Relaxed structures: Fm-3m Al(110) on Pm-3m BaSnO3(110)

2 cells of Al(110) on 1 of BaSnO3(110), with [001] along [001]; the film is strained by +3.7% and +3.7% in the plane and −2.3% along its normal. The learned potential PET-MAD placed the film on the substrate, for up to three pairs of terminations. DFT then relaxed up to 6 Å on each side of the interface, with the rest of the substrate held and the rest of the film rigid, and the same atoms of each slab alone.

The interface (Al18Ba7O21Sn7), relaxed in r2SCAN+rVV10:
53
Lattice="4.1233 0 0 0 5.8312 0 0 0 46.08" pbc="T T F"
O 2.063 4.471 6.896
Ba 0.001 5.684 7.904
O 0.001 2.621 8.048
Sn 2.063 2.974 8.145
O 2.062 1.304 9.343
O 2.058 4.23 9.716
O 4.123 0.017 10.975
Ba 4.121 2.889 11.026
Sn 2.061 5.826 10.979
O 2.062 1.458 12.448
O 2.062 4.373 12.448
Ba 0 0 13.906
O 0 2.916 13.906
Sn 2.062 2.916 13.906
O 2.062 1.458 15.363
O 2.062 4.373 15.363
O 0 0 16.821
Sn 2.062 0 16.821
Ba 0 2.916 16.821
O 2.062 1.458 18.279
O 2.062 4.373 18.279
Ba 0 0 19.737
O 0 2.916 19.737
Sn 2.062 2.916 19.737
O 2.062 1.458 21.195
O 2.062 4.373 21.195
O 0 0 22.645
Ba 0 2.916 22.641
Sn 2.062 5.831 22.634
O 2.062 1.411 24.146
O 2.062 4.42 24.148
O 0 2.923 25.372
Ba 0 5.83 25.436
Sn 2.062 2.913 25.587
O 2.062 0 27.298
Al 2.062 1.476 28.354
Al 2.062 4.373 28.373
Al 0 2.925 29.544
Al 0 0.013 29.838
Al 2.061 1.485 31.13
Al 2.061 4.377 31.136
Al 4.123 2.93 32.496
Al 0 0.017 32.577
Al 2.062 1.475 33.947
Al 2.062 4.39 33.947
Al 4.121 0.015 35.349
Al 4.121 2.931 35.349
Al 2.06 1.473 36.67
Al 2.06 4.388 36.67
Al 4.122 0.01 38.147
Al 4.122 2.926 38.147
Al 2.061 1.465 39.374
Al 2.061 4.381 39.374

The strained slab of Fm-3m Al(110) alone (Al18), relaxed in r2SCAN+rVV10:
18
Lattice="4.1233 0 0 0 5.8312 0 0 0 24" pbc="T T F"
Al 2.067 1.465 6.402
Al 2.067 4.38 6.402
Al 0.005 0.007 7.662
Al 0.005 2.923 7.662
Al 2.067 1.467 9.159
Al 2.067 4.382 9.159
Al 0.005 0.01 10.536
Al 0.005 2.925 10.536
Al 2.067 1.47 11.993
Al 2.067 4.385 11.993
Al 0.003 0.01 13.394
Al 0.003 2.925 13.394
Al 2.066 1.468 14.715
Al 2.066 4.383 14.715
Al 0.004 0.005 16.192
Al 0.004 2.921 16.192
Al 2.067 1.46 17.419
Al 2.067 4.376 17.419
